Relaxed structures from a DFT study of W substituting for Si at the Σ11 (113)[1-10] symmetric tilt grain boundary in fluorite CoSi2

They can include metastable forms and reference structures, such as a clean host or a free molecule. Learned potentials proposed many of the starting structures, and made any amorphous part.

A periodic cell (Co32Si63W), relaxed in r2SCAN:
96
Lattice="10.6311 0 0 0 10.6311 0 0 0 10.6311" pbc="T T T"
Si 1.326 1.328 1.328
Si 3.949 1.329 1.329
W 6.641 1.331 1.329
Si 9.333 1.328 1.327
Si 1.325 3.994 1.329
Si 3.97 3.998 1.33
Si 6.642 4.024 1.33
Si 9.312 3.999 1.322
Si 1.327 6.641 1.325
Si 3.977 6.646 1.33
Si 6.641 6.641 1.324
Si 9.304 6.647 1.329
Si 1.325 9.297 1.328
Si 3.972 9.288 1.321
Si 6.641 9.27 1.329
Si 9.314 9.287 1.33
Co 0.001 2.659 2.657
Co 5.299 2.67 2.668
Co 2.645 5.323 2.659
Co 7.972 5.324 2.658
Co 0.006 7.965 2.659
Co 5.311 7.967 2.658
Co 2.647 10.629 2.658
Co 7.981 10.621 2.667
Si 1.324 1.331 3.992
Si 3.971 1.329 3.996
Si 6.639 1.329 4.021
Si 9.311 1.325 3.996
Si 1.327 3.984 3.984
Si 3.966 4.005 4.004
Si 6.638 3.999 3.997
Si 9.294 3.984 3.983
Si 1.325 6.646 3.995
Si 3.982 6.64 3.984
Si 6.64 6.647 3.993
Si 9.301 6.645 3.985
Si 1.324 9.299 3.985
Si 3.986 9.308 3.983
Si 6.645 9.288 3.997
Si 9.313 9.288 4.002
Co 2.645 2.658 5.322
Co 7.97 2.66 5.319
Co 5.31 5.325 5.322
Co 10.627 5.314 5.314
Co 2.656 7.974 5.314
Co 7.972 7.965 5.322
Co 0.003 10.628 5.32
Co 5.309 10.63 5.321
Si 1.326 1.322 6.64
Si 3.976 1.332 6.646
Si 6.644 1.326 6.641
Si 9.303 1.331 6.644
Si 1.325 3.995 6.644
Si 3.984 3.984 6.638
Si 6.64 3.995 6.645
Si 9.3 3.984 6.643
Si 1.326 6.644 6.642
Si 3.976 6.645 6.645
Si 6.642 6.641 6.642
Si 9.306 6.647 6.644
Si 1.325 9.298 6.645
Si 3.984 9.299 6.644
Si 6.639 9.298 6.645
Si 9.301 9.299 6.638
Co 0.006 2.659 7.962
Co 5.311 2.659 7.965
Co 2.655 5.313 7.973
Co 7.973 5.323 7.964
Co 5.31 7.964 7.965
Co 10.627 7.975 7.974
Co 2.647 10.628 7.965
Co 7.973 10.627 7.965
Si 1.326 1.331 9.296
Si 3.973 1.323 9.286
Si 6.641 1.329 9.267
Si 9.312 1.329 9.286
Si 1.323 3.985 9.299
Si 3.987 3.983 9.306
Si 6.647 3.997 9.285
Si 9.315 4.004 9.285
Si 1.326 6.646 9.295
Si 3.984 6.644 9.299
Si 6.641 6.646 9.297
Si 9.3 6.639 9.298
Si 1.33 9.298 9.299
Si 3.968 9.289 9.287
Si 6.639 9.288 9.286
Si 9.294 9.308 9.307
Co 2.648 2.659 10.628
Co 7.983 2.67 10.617
Co 0.004 5.324 10.627
Co 5.31 5.319 10.628
Co 2.647 7.964 10.628
Co 7.972 7.967 10.628
Co 0.005 10.629 10.627
Co 5.303 10.62 10.619

A periodic cell (Co60Si119W), relaxed in r2SCAN with the first 26 atoms held:
180
Lattice="9.3966 6.233 0 -5.638 6.233 0 0 0 24.167" pbc="T T T"
Si -1.751 3.025 0.036
Si 1.753 2.995 0.038
Si 3.632 9.229 0.038
Si 0.128 9.258 0.036
Si -3.774 4.719 1.103
Si 3.744 4.719 1.103
Si 0.012 4.784 1.135
Si 1.891 11.017 1.135
Si -1.89 6.442 1.382
Si 5.627 6.442 1.382
Si 0.009 0.153 1.489
Si 1.889 6.386 1.489
Si 1.903 6.186 22.574
Si 3.783 12.419 22.574
Si -1.891 6.326 22.694
Si 5.626 6.326 22.694
Co -0.003 2.228 22.853
Co 1.876 8.461 22.853
Si -3.765 4.527 23.04
Si 3.752 4.527 23.04
Si -0.001 4.692 23.037
Si 1.878 10.925 23.037
Co -3.831 6.83 24.094
Co 3.687 6.83 24.094
Co 0.06 6.886 24.142
Co 7.578 6.886 24.142
Co -1.873 4.11 2.029
Co 5.644 4.112 2.033
Co 1.87 4.045 2.054
Co 3.749 10.279 2.054
Si 1.882 1.768 2.288
Si 0 8.034 2.285
Si 3.762 8.001 2.291
Si 7.516 8.034 2.286
Si -0.014 3.493 3.29
Si 3.766 3.497 3.28
Si 1.868 9.727 3.293
Si 5.649 9.725 3.275
Co -0.003 1.215 3.483
Co -1.875 7.448 3.451
Co 1.875 7.448 3.484
Co 5.644 7.442 3.456
Si -1.879 5.205 4.047
Si 1.878 5.194 4.046
Si 3.757 11.428 4.047
Si 5.639 5.199 4.062
Si -3.751 6.887 4.728
Si -0.009 6.893 4.743
Si 3.764 6.884 4.724
Si 7.512 6.896 4.747
Co -3.753 4.637 5.247
Co -0.006 4.642 5.254
Co 3.754 4.635 5.261
Co 1.88 10.871 5.267
Si -1.878 8.562 5.545
Si 5.645 8.563 5.546
Si -0.007 2.336 5.552
Si 1.878 8.564 5.555
Si -1.882 4.073 6.443
Si 1.864 4.073 6.437
Si 3.774 10.294 6.428
Si 5.633 4.058 6.457
Co 1.879 1.764 6.726
Co 3.763 7.98 6.73
Co -0.005 7.999 6.753
Co 7.516 8.005 6.772
Si -0.008 5.748 7.243
Si 3.742 5.744 7.247
Si -3.751 5.752 7.241
Si 7.527 5.754 7.235
Si 0.011 1.212 7.955
Si -1.891 7.439 7.977
Si 1.878 7.434 7.963
Si 5.637 7.43 7.951
Co -1.877 5.206 8.502
Co 1.827 5.199 8.521
Co 5.633 5.182 8.504
Co 3.794 11.43 8.503
Si -1.877 2.927 8.743
Si 1.878 2.872 8.684
Si 3.783 9.101 8.676
Si -0.012 9.009 8.779
Si 1.914 10.809 9.509
Si 3.71 4.619 9.574
Si -3.643 4.669 9.748
Si -0.098 4.657 9.723
Co 0.034 2.355 10.001
Co -1.973 8.565 9.98
Co 1.973 8.574 9.958
Co 5.626 8.566 10.016
Si -0.028 0.074 10.508
Si 5.695 6.355 10.496
Si -1.804 6.249 10.622
Si 1.718 6.37 10.573
Co 1.837 4.065 10.804
Co 3.802 10.263 10.787
Si 1.886 1.566 10.962
W 5.648 3.999 11.007
Si 3.738 7.794 10.965
Si 7.547 7.989 10.975
Si 0.11 3.254 12.138
Co -3.821 5.605 12.084
Co 0.05 5.642 12.064
Co 7.623 5.693 12.121
Si 5.527 9.477 12.139
Si 3.588 3.241 12.153
Co 3.676 5.622 12.177
Si 2.063 9.501 12.162
Si 0.017 7.962 12.786
Si 1.867 1.453 13.233
Si 3.754 7.681 13.244
Si 7.533 7.769 13.211
Si -1.832 6.077 13.45
Si 5.651 6.019 13.505
Si 1.819 6.138 13.573
Si 3.757 12.339 13.606
Co -1.871 8.352 14.096
Co 1.878 8.421 14.125
Co 5.63 8.391 14.132
Co 0.018 2.218 14.158
Si -3.747 4.475 14.373
Si -0.006 4.516 14.352
Si 3.734 4.454 14.402
Si 1.895 10.707 14.417
Si -0.012 8.955 15.296
Si -1.884 2.771 15.367
Si 1.907 2.763 15.373
Si 3.762 8.992 15.379
Co -1.881 5.051 15.54
Co 1.869 5.036 15.583
Co 5.635 5.026 15.562
Co 3.772 11.266 15.596
Si 0.006 1.058 16.141
Si -1.868 7.288 16.126
Si 1.864 7.286 16.116
Si 5.633 7.278 16.139
Si -3.744 5.592 16.839
Si -0.01 5.601 16.811
Si 3.76 5.584 16.831
Si 7.512 5.599 16.817
Co 1.892 1.615 17.344
Co 3.751 7.84 17.343
Co -0.002 7.854 17.333
Co 7.516 7.854 17.338
Si -1.884 3.93 17.636
Si 1.881 3.92 17.645
Si 5.632 3.915 17.625
Si 3.767 10.147 17.652
Si 0.004 2.19 18.515
Si -1.872 8.42 18.527
Si 1.875 8.424 18.513
Si 5.636 8.415 18.524
Co -0.002 4.5 18.814
Co 1.88 10.731 18.816
Co -3.754 4.48 18.857
Co 3.759 4.481 18.853
Si -3.764 6.739 19.335
Si 0.008 6.743 19.326
Si 3.749 6.737 19.336
Si 7.525 6.742 19.333
Si 5.644 5.05 20.036
Si -1.872 5.052 20.045
Si 1.874 5.052 20.038
Si 3.755 11.285 20.038
Co 0.002 1.069 20.59
Co -1.875 7.291 20.589
Co 1.877 7.302 20.59
Co 5.639 7.288 20.589
Si 3.765 3.347 20.826
Si -0.007 3.385 20.76
Si 1.871 9.617 20.761
Si 5.645 9.578 20.828
Si 1.952 1.624 21.765
Si -0.08 7.879 21.784
Si 3.83 7.857 21.764
Si 7.438 7.878 21.782
Co 1.85 3.908 22.082
Co -1.854 3.958 22.098
Co 5.663 3.961 22.097
Co 3.729 10.141 22.083

A periodic cell (Co60Si119W), relaxed in r2SCAN with the first 26 atoms held:
180
Lattice="9.3966 6.233 0 -5.638 6.233 0 0 0 24.167" pbc="T T T"
Si -1.751 3.025 0.036
Si 1.753 2.995 0.038
Si 3.632 9.229 0.038
Si 0.128 9.258 0.036
Si -3.774 4.719 1.103
Si 3.744 4.719 1.103
Si 0.012 4.784 1.135
Si 1.891 11.017 1.135
Si -1.89 6.442 1.382
Si 5.627 6.442 1.382
Si 0.009 0.153 1.489
Si 1.889 6.386 1.489
Si 1.903 6.186 22.574
Si 3.783 12.419 22.574
Si -1.891 6.326 22.694
Si 5.626 6.326 22.694
Co -0.003 2.228 22.853
Co 1.876 8.461 22.853
Si -3.765 4.527 23.04
Si 3.752 4.527 23.04
Si -0.001 4.692 23.037
Si 1.878 10.925 23.037
Co -3.831 6.83 24.094
Co 3.687 6.83 24.094
Co 0.06 6.886 24.142
Co 7.578 6.886 24.142
Co -1.873 4.107 2.03
Co 5.644 4.108 2.031
Co 1.869 4.043 2.054
Co 3.749 10.277 2.054
Si 1.882 1.765 2.288
Si -0.001 8.03 2.285
Si 3.762 7.998 2.289
Si 7.516 8.031 2.285
Si -0.013 3.488 3.291
Si 3.767 3.487 3.276
Si 1.867 9.719 3.288
Si 5.649 9.718 3.273
Co -0.003 1.21 3.482
Co -1.875 7.439 3.452
Co 1.876 7.442 3.482
Co 5.643 7.437 3.451
Si 1.877 5.186 4.048
Si 3.758 11.422 4.048
Si -1.876 5.195 4.051
Si 5.637 5.192 4.059
Si -3.753 6.873 4.721
Si -0.006 6.885 4.742
Si 3.765 6.871 4.717
Si 7.511 6.885 4.744
Co -3.755 4.622 5.249
Co -0.002 4.63 5.262
Co 3.757 4.622 5.255
Co 1.877 10.862 5.259
Si 5.644 8.547 5.545
Si -1.873 8.55 5.544
Si -0.006 2.322 5.551
Si 1.874 8.556 5.553
Si 5.635 4.04 6.448
Si -1.882 4.057 6.441
Si 1.876 4.051 6.433
Si 3.762 10.276 6.42
Co 1.881 1.74 6.721
Co 3.758 7.962 6.718
Co -0.002 7.985 6.758
Co 7.515 7.99 6.765
Si -3.761 5.729 7.245
Si 7.524 5.731 7.249
Si 0.007 5.729 7.257
Si 3.743 5.721 7.254
Si 0.004 1.184 7.947
Si -1.875 7.414 7.943
Si 1.872 7.402 7.943
Si 5.631 7.409 7.954
Co -1.877 5.189 8.509
Co 1.865 5.163 8.52
Co 5.633 5.162 8.491
Co 3.764 11.396 8.49
Si 1.896 2.842 8.672
Si -1.879 2.901 8.734
Si 3.763 9.078 8.658
Si -0.008 9.071 8.803
Si 1.816 10.817 9.634
Si -3.672 4.62 9.705
Si -0.077 4.635 9.707
Si 3.828 4.572 9.665
Co 0.033 2.339 9.985
Co -1.901 8.453 10
Co 1.914 8.51 9.966
Co 5.617 8.537 9.99
Si -0.037 0.048 10.471
Si -1.836 6.162 10.646
Si 5.661 6.154 10.556
Si 1.809 6.293 10.558
Co 3.756 10.22 10.738
Co 1.895 3.989 10.753
Si 1.872 1.516 10.927
Si 3.771 7.754 10.904
Si 7.52 7.95 10.935
Si 0.012 8.055 11.295
Co 7.588 5.718 11.911
Co -3.841 5.595 12.048
Co 0.061 5.623 11.988
Co 3.717 5.656 11.974
Si 2.08 9.445 12.05
Si 0.12 3.246 12.108
Si 3.576 3.189 12.057
Si 5.521 9.472 12.098
W 5.654 3.881 13.148
Si 1.882 1.467 13.208
Si 3.719 7.721 13.197
Si 7.561 7.809 13.171
Si -1.811 6.099 13.451
Si 1.801 6.157 13.545
Si 5.665 6.241 13.501
Si 3.741 12.346 13.565
Co 0.027 2.211 14.138
Co -1.905 8.402 14.109
Co 1.907 8.436 14.138
Co 5.629 8.409 14.111
Si -3.727 4.501 14.338
Si -0.013 4.511 14.329
Si 3.644 4.52 14.458
Si 1.962 10.707 14.556
Si -1.876 2.784 15.358
Si 1.899 2.757 15.37
Si -0.014 8.898 15.363
Si 3.77 8.992 15.373
Co -1.871 5.056 15.532
Co 1.837 5.047 15.579
Co 5.626 5.057 15.577
Co 3.799 11.284 15.586
Si 0.014 1.073 16.139
Si -1.881 7.293 16.112
Si 1.87 7.294 16.116
Si 5.637 7.296 16.148
Si -3.732 5.602 16.836
Si -0.018 5.604 16.824
Si 3.753 5.605 16.848
Si 7.514 5.624 16.839
Co 1.892 1.625 17.343
Co 3.752 7.856 17.339
Co 7.519 7.868 17.333
Co -0.004 7.856 17.355
Si -1.881 3.94 17.634
Si 1.87 3.927 17.647
Si 5.63 3.927 17.634
Si 3.779 10.159 17.653
Si 0.006 2.198 18.517
Si -1.878 8.423 18.537
Si 1.879 8.429 18.523
Si 5.638 8.424 18.527
Co -0.004 4.505 18.822
Co 1.882 10.737 18.812
Co -3.75 4.49 18.856
Co 3.756 4.488 18.852
Si -3.761 6.746 19.334
Si 0.004 6.744 19.337
Si 3.749 6.747 19.337
Si 7.526 6.751 19.333
Si -1.872 5.059 20.05
Si 1.874 5.057 20.043
Si 5.644 5.055 20.039
Si 3.757 11.291 20.04
Co 0.004 1.07 20.59
Co -1.877 7.295 20.596
Co 1.876 7.305 20.592
Co 5.64 7.293 20.588
Si -0.009 3.386 20.764
Si 3.763 3.352 20.827
Si 1.872 9.621 20.762
Si 5.645 9.583 20.827
Si 1.952 1.625 21.769
Si -0.08 7.881 21.787
Si 3.83 7.858 21.764
Si 7.439 7.879 21.782
Co 1.849 3.908 22.084
Co -1.855 3.959 22.1
Co 5.663 3.962 22.097
Co 3.73 10.141 22.082

A periodic cell (Co60Si119W), relaxed in r2SCAN with the first 26 atoms held:
180
Lattice="9.3966 6.233 0 -5.638 6.233 0 0 0 24.167" pbc="T T T"
Si -1.751 3.025 0.036
Si 1.753 2.995 0.038
Si 3.632 9.229 0.038
Si 0.128 9.258 0.036
Si -3.774 4.719 1.103
Si 3.744 4.719 1.103
Si 0.012 4.784 1.135
Si 1.891 11.017 1.135
Si -1.89 6.442 1.382
Si 5.627 6.442 1.382
Si 0.009 0.153 1.489
Si 1.889 6.386 1.489
Si 1.903 6.186 22.574
Si 3.783 12.419 22.574
Si -1.891 6.326 22.694
Si 5.626 6.326 22.694
Co -0.003 2.228 22.853
Co 1.876 8.461 22.853
Si -3.765 4.527 23.04
Si 3.752 4.527 23.04
Si -0.001 4.692 23.037
Si 1.878 10.925 23.037
Co -3.831 6.83 24.094
Co 3.687 6.83 24.094
Co 0.06 6.886 24.142
Co 7.578 6.886 24.142
Co -1.873 4.111 2.034
Co 5.644 4.109 2.034
Co 1.87 4.045 2.056
Co 3.749 10.281 2.055
Si 1.885 1.766 2.287
Si -0.004 8.034 2.293
Si 3.762 7.999 2.288
Si 7.522 8.031 2.289
Si -0.011 3.498 3.296
Si 3.767 3.497 3.28
Si 1.867 9.733 3.294
Si 5.647 9.719 3.268
Co 0.008 1.218 3.495
Co -1.881 7.446 3.469
Co 5.644 7.442 3.451
Co 1.878 7.451 3.481
Si 1.879 5.199 4.045
Si 3.757 11.428 4.046
Si -1.868 5.2 4.054
Si 5.637 5.202 4.058
Si -3.752 6.895 4.745
Si 0.002 6.894 4.743
Si 3.765 6.884 4.726
Si 7.51 6.898 4.74
Co -3.753 4.621 5.243
Co 0.006 4.635 5.275
Co 3.754 4.631 5.262
Co 1.88 10.882 5.269
Si 1.887 8.57 5.543
Si 5.634 8.552 5.536
Si 0.012 2.333 5.561
Si -1.883 8.566 5.553
Si 1.885 4.058 6.442
Si 5.639 4.078 6.447
Si 3.745 10.295 6.446
Si -1.87 4.066 6.455
Co 3.76 7.997 6.731
Co 1.881 1.732 6.807
Co 0.026 8.016 6.755
Co 7.498 8.008 6.759
Si -3.78 5.688 7.162
Si 0.014 5.74 7.263
Si 7.522 5.729 7.271
Si 3.755 5.75 7.255
Si -0.086 1.211 7.907
Si -1.776 7.472 7.903
Si 1.893 7.445 7.95
Si 5.624 7.424 7.953
Co -1.889 5.194 8.53
Co 1.879 5.217 8.532
Co 5.639 5.195 8.519
Co 3.762 11.419 8.551
Si 1.876 3.005 8.721
Si 3.757 9.096 8.69
Si -1.885 2.897 8.754
Si 0.016 9.149 8.755
W -3.708 6.884 9.417
Si -0.081 4.611 9.701
Si 3.839 4.618 9.722
Si 1.818 10.855 9.696
Si -3.669 4.47 9.823
Co -0.013 2.35 9.99
Co 1.904 8.549 10.001
Co 5.609 8.481 10.018
Co -1.857 8.586 10.014
Si 1.846 6.285 10.53
Si 5.648 6.131 10.638
Si 9.358 6.253 10.746
Co 1.88 4.017 10.813
Si -1.791 6.138 10.805
Co 3.726 10.173 10.822
Si 3.75 7.762 10.961
Si 7.525 7.924 10.962
Si 0.007 7.975 10.973
Si 0.141 3.254 12.095
Si 3.625 3.257 12.098
Co -3.815 5.563 12.111
Co 0.089 5.639 12.061
Co 3.696 5.622 12.077
Co 7.548 5.604 12.064
Si 1.946 9.448 12.144
Si 5.528 9.42 12.144
Si 1.868 1.513 12.969
Si 3.738 7.711 13.236
Si 7.517 7.745 13.192
Si 0.017 7.754 13.202
Si 5.635 6.037 13.497
Si -1.888 6.053 13.499
Si 1.874 6.091 13.599
Si 3.762 12.328 13.577
Co 0.036 2.169 14.079
Co -1.92 8.359 14.057
Co 5.629 8.363 14.133
Co 1.88 8.418 14.168
Si -0.003 4.463 14.349
Si -3.763 4.45 14.364
Si 3.754 4.439 14.357
Si 1.876 10.707 14.379
Si -1.869 2.747 15.346
Si 1.885 2.711 15.332
Si -0.035 8.981 15.356
Si 3.769 8.983 15.387
Co -1.881 5.02 15.531
Co 5.621 5.02 15.544
Co 1.879 5.007 15.57
Co 3.763 11.259 15.568
Si 0.015 1.049 16.103
Si -1.895 7.272 16.104
Si 1.879 7.265 16.146
Si 5.632 7.267 16.146
Si -3.749 5.575 16.82
Si -0.008 5.585 16.8
Si 3.757 5.574 16.833
Si 7.509 5.589 16.801
Co 1.882 1.598 17.336
Co -0.017 7.837 17.323
Co 7.528 7.843 17.319
Co 3.758 7.832 17.354
Si -1.885 3.915 17.628
Si 1.883 3.898 17.63
Si 5.628 3.912 17.634
Si 3.763 10.142 17.642
Si 0.005 2.181 18.509
Si -1.883 8.408 18.523
Si 1.868 8.414 18.512
Si 5.648 8.409 18.521
Co -3.756 4.476 18.846
Co -0.001 4.491 18.806
Co 1.877 10.726 18.806
Co 3.757 4.473 18.852
Si -3.767 6.734 19.333
Si 0.003 6.736 19.326
Si 3.748 6.73 19.342
Si 7.527 6.74 19.324
Si -1.872 5.048 20.036
Si 1.872 5.046 20.032
Si 5.643 5.049 20.038
Si 3.753 11.282 20.033
Co -0.001 1.065 20.589
Co -1.877 7.285 20.589
Co 1.874 7.299 20.59
Co 5.643 7.287 20.587
Si 3.763 3.342 20.826
Si -0.006 3.381 20.758
Si 1.871 9.616 20.758
Si 5.644 9.578 20.824
Si 1.949 1.621 21.762
Si -0.08 7.877 21.782
Si 3.829 7.854 21.762
Si 7.44 7.877 21.78
Co 1.85 3.907 22.082
Co -1.854 3.959 22.095
Co 5.663 3.959 22.095
Co 3.729 10.14 22.079

A periodic cell (Co60Si119W), relaxed in r2SCAN with the first 26 atoms held:
180
Lattice="9.3966 6.233 0 -5.638 6.233 0 0 0 24.167" pbc="T T T"
Si -1.751 3.025 0.036
Si 1.753 2.995 0.038
Si 3.632 9.229 0.038
Si 0.128 9.258 0.036
Si -3.774 4.719 1.103
Si 3.744 4.719 1.103
Si 0.012 4.784 1.135
Si 1.891 11.017 1.135
Si -1.89 6.442 1.382
Si 5.627 6.442 1.382
Si 0.009 0.153 1.489
Si 1.889 6.386 1.489
Si 1.903 6.186 22.574
Si 3.783 12.419 22.574
Si -1.891 6.326 22.694
Si 5.626 6.326 22.694
Co -0.003 2.228 22.853
Co 1.876 8.461 22.853
Si -3.765 4.527 23.04
Si 3.752 4.527 23.04
Si -0.001 4.692 23.037
Si 1.878 10.925 23.037
Co -3.831 6.83 24.094
Co 3.687 6.83 24.094
Co 0.06 6.886 24.142
Co 7.578 6.886 24.142
Co -1.873 4.11 2.03
Co 5.644 4.112 2.031
Co 1.87 4.048 2.054
Co 3.749 10.28 2.054
Si 1.882 1.768 2.286
Si 0 8.035 2.285
Si 3.762 8.002 2.286
Si 7.516 8.034 2.283
Si -0.013 3.494 3.287
Si 3.768 3.495 3.275
Si 1.867 9.728 3.29
Si 5.648 9.726 3.272
Co -1.875 7.447 3.45
Co -0.004 1.217 3.48
Co 5.642 7.446 3.451
Co 1.877 7.451 3.48
Si -1.877 5.206 4.049
Si 1.879 5.198 4.046
Si 3.756 11.43 4.045
Si 5.64 5.204 4.052
Si -3.753 6.887 4.718
Si -0.006 6.9 4.743
Si 3.764 6.886 4.718
Si 7.511 6.897 4.741
Co -3.757 4.636 5.243
Co 3.762 4.637 5.25
Co -0.003 4.643 5.254
Co 1.875 10.876 5.26
Si -0.003 2.336 5.549
Si -1.873 8.562 5.541
Si 1.873 8.569 5.549
Si 5.643 8.563 5.544
Si -1.882 4.071 6.435
Si 1.877 4.065 6.422
Si 5.635 4.078 6.446
Si 3.761 10.297 6.421
Co 1.883 1.756 6.72
Co 3.758 7.987 6.721
Co -0.003 8.012 6.762
Co 7.516 8.005 6.76
Si -3.76 5.748 7.235
Si 3.752 5.745 7.242
Si 7.523 5.749 7.244
Si 0.002 5.754 7.239
Si 0.007 1.204 7.941
Si 1.882 7.437 7.944
Si 5.632 7.44 7.944
Si -1.885 7.437 7.955
Co -1.881 5.201 8.501
Co 1.869 5.188 8.492
Co 5.635 5.205 8.526
Co 3.768 11.422 8.491
Si -1.884 2.913 8.727
Si 1.888 2.872 8.666
Si -0.009 9.139 8.736
Si 3.766 9.106 8.666
Si 1.831 10.855 9.632
Si -3.683 4.613 9.685
Si -0.072 4.634 9.674
Si 3.816 4.605 9.658
Co 0.034 2.352 9.987
Co -1.902 8.534 10.013
Co 5.611 8.529 10.002
Co 1.902 8.586 9.991
Si -0.012 0.075 10.467
Si 1.844 6.307 10.468
Si -1.868 6.167 10.601
Si 5.655 6.154 10.624
Co 1.885 4.032 10.762
Co 3.758 10.265 10.765
Si 1.879 1.568 10.948
Si 3.753 7.798 10.941
Si 7.531 7.99 10.942
Si 0.007 7.967 10.961
Co -3.82 5.617 12.049
Co 0.069 5.66 12.012
Si 3.62 3.208 12.125
Si 0.146 3.268 12.121
Co 3.661 5.582 12.095
Co 7.632 5.649 12.057
Si 2.008 9.477 12.121
Si 5.523 9.505 12.097
Si 1.865 1.469 13.216
Si 3.703 7.718 13.209
Si 0.007 7.765 13.194
Si 7.568 7.79 13.171
W 5.641 6.024 13.41
Si -1.871 6.033 13.461
Si 1.842 6.094 13.599
Si 3.774 12.34 13.601
Co 0.012 2.214 14.143
Co -1.895 8.347 14.126
Co 5.628 8.397 14.069
Co 1.885 8.42 14.156
Si 3.718 4.412 14.38
Si -3.755 4.46 14.381
Si -0.008 4.483 14.391
Si 1.917 10.683 14.39
Si 1.887 2.741 15.389
Si -1.895 2.774 15.362
Si -0.015 8.951 15.38
Si 3.777 9.004 15.379
Co -1.884 5.041 15.544
Co 5.628 5.005 15.509
Co 1.878 5.017 15.586
Co 3.765 11.269 15.587
Si 0.005 1.053 16.136
Si 1.88 7.266 16.142
Si 5.636 7.257 16.071
Si -1.883 7.273 16.154
Si -3.75 5.583 16.845
Si -0.01 5.589 16.822
Si 3.766 5.57 16.845
Si 7.506 5.585 16.822
Co 3.777 7.828 17.325
Co 7.499 7.835 17.313
Co 1.882 1.604 17.359
Co 0.002 7.832 17.353
Si -1.887 3.913 17.639
Si 5.634 3.907 17.641
Si 1.877 3.906 17.654
Si 3.769 10.137 17.652
Si -0.015 2.182 18.512
Si -1.874 8.408 18.539
Si 1.892 8.411 18.513
Si 5.642 8.412 18.526
Co -0.006 4.488 18.82
Co 1.88 10.722 18.815
Co -3.754 4.474 18.86
Co 3.761 4.472 18.857
Si -3.77 6.732 19.347
Si 0.008 6.731 19.346
Si 3.753 6.733 19.334
Si 7.524 6.738 19.327
Si 1.874 5.047 20.039
Si 5.646 5.048 20.04
Si -1.873 5.05 20.048
Si 3.753 11.281 20.04
Co -0.006 1.064 20.591
Co -1.878 7.286 20.598
Co 1.884 7.297 20.592
Co 5.641 7.285 20.587
Si 3.763 3.342 20.832
Si -0.009 3.379 20.765
Si 1.875 9.613 20.765
Si 5.644 9.574 20.83
Si 1.948 1.622 21.765
Si -0.077 7.877 21.781
Si 3.831 7.855 21.765
Si 7.438 7.875 21.783
Co 1.85 3.908 22.083
Co -1.855 3.956 22.1
Co 5.663 3.959 22.096
Co 3.73 10.14 22.084
